Relaxed structures from a DFT study of RuF4 adsorbed on Al-terminated RuAl(100) precovered with 5.6 CH3 per nm²

They can include metastable forms and reference structures, such as a clean host or a free molecule. Learned potentials proposed many of the starting structures, and made any amorphous part.

A slab (Al48C6F4H18Ru37), relaxed in rev-vdW-DF2 with the first 48 atoms held:
113
Lattice="10.7907 0 0 -4.1503 9.9606 0 0 0 25" pbc="T T F"
Al 0 0 6
Al 4.15 0.83 6
Al 8.3 1.66 6
Al 1.66 2.49 6
Al 5.81 3.32 6
Al -0.83 4.15 6
Al 3.32 4.98 6
Al 7.471 5.81 6
Al 0.83 6.64 6
Al 4.98 7.471 6
Al -1.66 8.3 6
Al 2.49 9.131 6
Ru 2.075 0.415 7.496
Ru 6.225 1.245 7.496
Ru -0.415 2.075 7.496
Ru 3.735 2.905 7.496
Ru 7.886 3.735 7.496
Ru 1.245 4.565 7.496
Ru 5.395 5.395 7.496
Ru -1.245 6.225 7.496
Ru 2.905 7.056 7.496
Ru 7.055 7.886 7.496
Ru 0.415 8.716 7.496
Ru 4.565 9.546 7.496
Al 0 0 8.993
Al 4.15 0.83 8.993
Al 8.3 1.66 8.993
Al 1.66 2.49 8.993
Al 5.81 3.32 8.993
Al -0.83 4.15 8.993
Al 3.32 4.98 8.993
Al 7.471 5.81 8.993
Al 0.83 6.64 8.993
Al 4.98 7.471 8.993
Al -1.66 8.3 8.993
Al 2.49 9.131 8.993
Ru 2.075 0.415 10.489
Ru 6.225 1.245 10.489
Ru -0.415 2.075 10.489
Ru 3.735 2.905 10.489
Ru 7.886 3.735 10.489
Ru 1.245 4.565 10.489
Ru 5.395 5.395 10.489
Ru -1.245 6.225 10.489
Ru 2.905 7.056 10.489
Ru 7.055 7.886 10.489
Ru 0.415 8.716 10.489
Ru 4.565 9.546 10.489
Al 0.029 0.005 12.005
Al 4.162 0.813 11.98
Al 8.312 1.671 11.991
Al 1.65 2.489 12.004
Al 5.805 3.336 11.977
Al -0.856 4.142 12.002
Al 3.302 4.952 11.967
Al 7.491 5.822 12.002
Al 0.836 6.62 11.976
Al 5.005 7.485 11.975
Al -1.699 8.297 11.992
Al 2.485 9.151 11.959
Ru 2.123 0.443 13.536
Ru 6.221 1.317 13.503
Ru 3.748 2.836 13.511
Ru 7.857 3.695 13.543
Ru 1.191 4.55 13.524
Ru 5.399 5.405 13.466
Ru -1.201 6.22 13.522
Ru 2.907 7.055 13.459
Ru 0.393 8.675 13.468
Ru 4.584 9.569 13.479
Ru -0.423 2.107 13.553
Ru 7.044 7.888 13.572
Al 3.304 4.944 14.704
Al 2.473 9.166 14.692
Al 0.025 0.068 14.908
Al 7.498 5.764 14.879
Al 4.917 7.477 14.887
Al -1.636 8.302 14.901
Al 4.229 0.754 15.072
Al 8.281 1.632 15.09
Al 1.681 2.506 15.091
Al 5.753 3.382 15.085
Al -0.874 4.151 15.106
Al 0.892 6.635 15.065
F 7.346 5.87 16.645
Ru 6.962 7.896 16.559
F 4.893 7.515 16.668
F -1.776 8.222 16.673
F -4.127 9.947 16.686
C 4.621 0.368 17.002
C 5.375 3.775 17.013
C 1.251 6.733 17.027
C 8.17 1.289 17.053
C 1.832 2.515 17.078
C -1.07 4.321 17.083
H 5.121 4.843 17.12
H 1.239 9.538 17.089
H 8.046 0.207 17.242
H 2.154 7.332 17.241
H 2.665 1.883 17.415
H 4.523 3.195 17.39
H 8.756 3.905 17.407
H -1.064 5.381 17.373
H 1.43 5.729 17.445
H 7.322 1.805 17.523
H 0.92 2.117 17.545
H 2.003 3.528 17.479
H -0.412 9.94 17.531
H 5.007 1.233 17.556
H 9.088 1.595 17.576
H -0.276 3.813 17.643
H 0.415 7.176 17.59
H 6.231 3.6 17.684

A slab (Al48C6F4H18Ru37), relaxed in rev-vdW-DF2 with the first 48 atoms held:
113
Lattice="10.7907 0 0 -4.1503 9.9606 0 0 0 25" pbc="T T F"
Al 0 0 6
Al 4.15 0.83 6
Al 8.3 1.66 6
Al 1.66 2.49 6
Al 5.81 3.32 6
Al -0.83 4.15 6
Al 3.32 4.98 6
Al 7.471 5.81 6
Al 0.83 6.64 6
Al 4.98 7.471 6
Al -1.66 8.3 6
Al 2.49 9.131 6
Ru 2.075 0.415 7.496
Ru 6.225 1.245 7.496
Ru -0.415 2.075 7.496
Ru 3.735 2.905 7.496
Ru 7.886 3.735 7.496
Ru 1.245 4.565 7.496
Ru 5.395 5.395 7.496
Ru -1.245 6.225 7.496
Ru 2.905 7.056 7.496
Ru 7.055 7.886 7.496
Ru 0.415 8.716 7.496
Ru 4.565 9.546 7.496
Al 0 0 8.993
Al 4.15 0.83 8.993
Al 8.3 1.66 8.993
Al 1.66 2.49 8.993
Al 5.81 3.32 8.993
Al -0.83 4.15 8.993
Al 3.32 4.98 8.993
Al 7.471 5.81 8.993
Al 0.83 6.64 8.993
Al 4.98 7.471 8.993
Al -1.66 8.3 8.993
Al 2.49 9.131 8.993
Ru 2.075 0.415 10.489
Ru 6.225 1.245 10.489
Ru -0.415 2.075 10.489
Ru 3.735 2.905 10.489
Ru 7.886 3.735 10.489
Ru 1.245 4.565 10.489
Ru 5.395 5.395 10.489
Ru -1.245 6.225 10.489
Ru 2.905 7.056 10.489
Ru 7.055 7.886 10.489
Ru 0.415 8.716 10.489
Ru 4.565 9.546 10.489
Al 4.135 0.829 11.977
Al 8.28 1.657 11.959
Al 1.679 2.518 11.967
Al 5.831 3.316 11.98
Al -0.809 4.152 11.976
Al 3.317 4.99 12.004
Al 7.459 5.848 11.992
Al 0.828 6.667 12.002
Al 4.987 7.442 12.005
Al -1.663 8.277 12.002
Al 2.485 9.117 11.991
Al 6.637 9.932 11.975
Ru 2.068 0.408 13.466
Ru 6.158 1.223 13.504
Ru -0.414 2.074 13.459
Ru 3.804 2.921 13.511
Ru 7.914 3.772 13.468
Ru 1.238 4.622 13.524
Ru 5.387 5.34 13.536
Ru -1.223 6.186 13.522
Ru 0.442 8.758 13.543
Ru 4.552 9.52 13.479
Ru 2.873 7.051 13.552
Ru 7.048 7.895 13.572
Al 8.261 1.663 14.691
Al 1.688 2.52 14.704
Al 10.761 0.056 14.887
Al 7.478 5.787 14.901
Al 4.927 7.421 14.907
Al -1.606 8.293 14.879
Al 4.072 0.86 15.084
Al 5.909 3.277 15.074
Al -0.801 4.094 15.065
Al 3.312 4.955 15.09
Al 0.812 6.681 15.106
Al 2.509 9.16 15.09
Ru 7.01 7.966 16.559
F -1.763 8.392 16.644
F 10.72 0.063 16.669
F 7.498 5.947 16.674
F 5.002 7.453 16.685
C 3.564 1.053 17.013
C 6.41 3.074 17.005
C -0.753 3.729 17.028
H 2.48 0.876 17.12
H 7.441 2.683 17.099
C 3.357 4.81 17.076
C 0.582 6.802 17.083
C 2.786 9.397 17.052
H -0.958 2.666 17.244
H 3.738 9.925 17.238
H 3.771 2.063 17.392
H 0.242 3.953 17.445
H 4.248 4.264 17.413
H -0.39 6.381 17.376
H 0.586 7.854 17.401
H 6.136 0.026 17.521
H 6.412 4.039 17.534
H 2.476 4.28 17.475
H 3.394 5.803 17.547
H 5.767 2.377 17.557
H -1.484 4.332 17.59
H 1.363 6.276 17.645
H 2.853 8.434 17.578
H 4.056 0.331 17.683

A slab (Al48C6F4H18Ru37), relaxed in rev-vdW-DF2 with the first 48 atoms held:
113
Lattice="10.7907 0 0 -4.1503 9.9606 0 0 0 25" pbc="T T F"
Al 0 0 6
Al 4.15 0.83 6
Al 8.3 1.66 6
Al 1.66 2.49 6
Al 5.81 3.32 6
Al -0.83 4.15 6
Al 3.32 4.98 6
Al 7.471 5.81 6
Al 0.83 6.64 6
Al 4.98 7.471 6
Al -1.66 8.3 6
Al 2.49 9.131 6
Ru 2.075 0.415 7.496
Ru 6.225 1.245 7.496
Ru -0.415 2.075 7.496
Ru 3.735 2.905 7.496
Ru 7.886 3.735 7.496
Ru 1.245 4.565 7.496
Ru 5.395 5.395 7.496
Ru -1.245 6.225 7.496
Ru 2.905 7.056 7.496
Ru 7.055 7.886 7.496
Ru 0.415 8.716 7.496
Ru 4.565 9.546 7.496
Al 0 0 8.993
Al 4.15 0.83 8.993
Al 8.3 1.66 8.993
Al 1.66 2.49 8.993
Al 5.81 3.32 8.993
Al -0.83 4.15 8.993
Al 3.32 4.98 8.993
Al 7.471 5.81 8.993
Al 0.83 6.64 8.993
Al 4.98 7.471 8.993
Al -1.66 8.3 8.993
Al 2.49 9.131 8.993
Ru 2.075 0.415 10.489
Ru 6.225 1.245 10.489
Ru -0.415 2.075 10.489
Ru 3.735 2.905 10.489
Ru 7.886 3.735 10.489
Ru 1.245 4.565 10.489
Ru 5.395 5.395 10.489
Ru -1.245 6.225 10.489
Ru 2.905 7.056 10.489
Ru 7.055 7.886 10.489
Ru 0.415 8.716 10.489
Ru 4.565 9.546 10.489
Al 4.167 0.811 12.01
Al 8.282 1.657 11.992
Al 1.654 2.488 11.982
Al 5.785 3.29 11.989
Al -0.846 4.139 11.956
Al 3.325 4.978 11.962
Al 7.484 5.832 11.974
Al 0.84 6.656 11.978
Al 4.994 7.488 11.996
Al -1.667 8.328 12.002
Al 2.489 9.152 12.006
Al -4.137 9.925 11.995
Ru 2.088 0.463 13.537
Ru -0.422 2.042 13.483
Ru 3.712 2.855 13.516
Ru 7.826 3.716 13.483
Ru 1.239 4.571 13.459
Ru 5.425 5.385 13.459
Ru -1.217 6.251 13.47
Ru 2.885 7.083 13.51
Ru 0.456 8.706 13.543
Ru 4.554 9.572 13.523
Ru 6.228 1.259 13.576
Ru 7.063 7.869 13.57
Al -0.852 4.138 14.691
Al 3.328 4.973 14.707
Al 0.001 0.014 14.906
Al 7.532 5.747 14.884
Al 4.938 7.444 14.887
Al -1.605 8.333 14.894
Al 4.168 0.801 15.103
Al 8.3 1.719 15.082
Al 1.614 2.54 15.068
Al 5.738 3.335 15.074
Al 0.834 6.61 15.067
Al 2.52 9.155 15.105
F 5.069 7.219 16.647
Ru 7.091 7.743 16.556
F 7.669 5.737 16.664
F -1.702 8.249 16.668
F 6.605 9.771 16.673
C 8.482 2.07 17.041
C 1.343 2.787 17.031
C 5.388 3.759 16.999
C 0.722 6.373 17.043
C 4.097 0.687 17.093
C 2.87 9.038 17.067
H 8.588 3.153 17.236
H 0.467 3.426 17.235
H 5.417 4.846 17.162
H 4.387 3.4 17.283
H -0.149 5.747 17.306
H 3.903 9.349 17.279
H 2.766 8.004 17.423
H 0.059 9.603 17.412
H 3.132 1.042 17.479
H 9.36 1.563 17.466
H 1.161 1.829 17.543
H 2.203 3.271 17.523
H 1.617 5.883 17.462
H 4.889 1.275 17.573
H 7.6 1.73 17.602
H 0.59 7.331 17.565
H 6.108 3.308 17.698
H 2.201 9.672 17.662

A slab (Al48C6H18Ru36), relaxed in rev-vdW-DF2 with the first 48 atoms held:
108
Lattice="10.7907 0 0 -4.1503 9.9606 0 0 0 25" pbc="T T F"
Al 0 0 6
Al 4.15 0.83 6
Al 8.3 1.66 6
Al 1.66 2.49 6
Al 5.81 3.32 6
Al -0.83 4.15 6
Al 3.32 4.98 6
Al 7.471 5.81 6
Al 0.83 6.64 6
Al 4.98 7.471 6
Al -1.66 8.3 6
Al 2.49 9.131 6
Ru 2.075 0.415 7.496
Ru 6.225 1.245 7.496
Ru -0.415 2.075 7.496
Ru 3.735 2.905 7.496
Ru 7.886 3.735 7.496
Ru 1.245 4.565 7.496
Ru 5.395 5.395 7.496
Ru -1.245 6.225 7.496
Ru 2.905 7.056 7.496
Ru 7.055 7.886 7.496
Ru 0.415 8.716 7.496
Ru 4.565 9.546 7.496
Al 0 0 8.993
Al 4.15 0.83 8.993
Al 8.3 1.66 8.993
Al 1.66 2.49 8.993
Al 5.81 3.32 8.993
Al -0.83 4.15 8.993
Al 3.32 4.98 8.993
Al 7.471 5.81 8.993
Al 0.83 6.64 8.993
Al 4.98 7.471 8.993
Al -1.66 8.3 8.993
Al 2.49 9.131 8.993
Ru 2.075 0.415 10.489
Ru 6.225 1.245 10.489
Ru -0.415 2.075 10.489
Ru 3.735 2.905 10.489
Ru 7.886 3.735 10.489
Ru 1.245 4.565 10.489
Ru 5.395 5.395 10.489
Ru -1.245 6.225 10.489
Ru 2.905 7.056 10.489
Ru 7.055 7.886 10.489
Ru 0.415 8.716 10.489
Ru 4.565 9.546 10.489
Al 4.174 0.819 12.016
Al 8.28 1.655 11.998
Al 1.667 2.499 11.991
Al 5.79 3.29 12.009
Al -0.845 4.149 11.961
Al 3.324 4.964 11.973
Al 7.477 5.801 11.959
Al 0.824 6.652 11.984
Al 4.971 7.474 11.968
Al -1.642 8.33 11.978
Al 2.49 9.153 12.005
Al -4.139 9.957 11.969
Ru 2.103 0.479 13.547
Ru -0.416 2.073 13.482
Ru 7.842 3.693 13.516
Ru 1.235 4.573 13.492
Ru 5.407 5.376 13.493
Ru -1.228 6.244 13.488
Ru 2.863 7.065 13.505
Ru 7.062 7.879 13.498
Ru 4.548 9.57 13.517
Ru 6.231 1.243 13.617
Ru 3.727 2.851 13.564
Ru 0.474 8.719 13.563
Al -0.857 4.146 14.722
Al 3.316 4.97 14.733
Al 4.96 7.463 14.737
Al -1.634 8.334 14.749
Al 0.005 0.009 14.75
Al 7.497 5.788 14.753
Al 4.171 0.791 15.134
Al 8.323 1.68 15.093
Al 1.617 2.545 15.091
Al 5.771 3.324 15.101
Al 0.804 6.618 15.079
Al 2.542 9.115 15.112
C 3.02 8.727 17.03
C 4.061 0.654 17.124
C 8.553 1.844 17.076
C 1.383 2.726 17.07
C 5.703 3.689 17.071
C 0.607 6.453 17.064
H 3.128 7.636 17.156
H 0.468 3.291 17.315
H 4.757 4.194 17.343
H -0.259 5.812 17.309
H 3.992 9.187 17.271
H 9.411 1.256 17.443
H 8.741 2.894 17.364
H 6.522 4.367 17.375
H -0.726 9.763 17.429
H 2.222 3.269 17.539
H 0.433 7.43 17.543
H 5.051 0.493 17.574
H 7.666 1.516 17.638
H 3.638 1.555 17.584
H 1.304 1.752 17.581
H 1.484 6.002 17.559
H 5.778 2.791 17.701
H 2.308 9.056 17.802
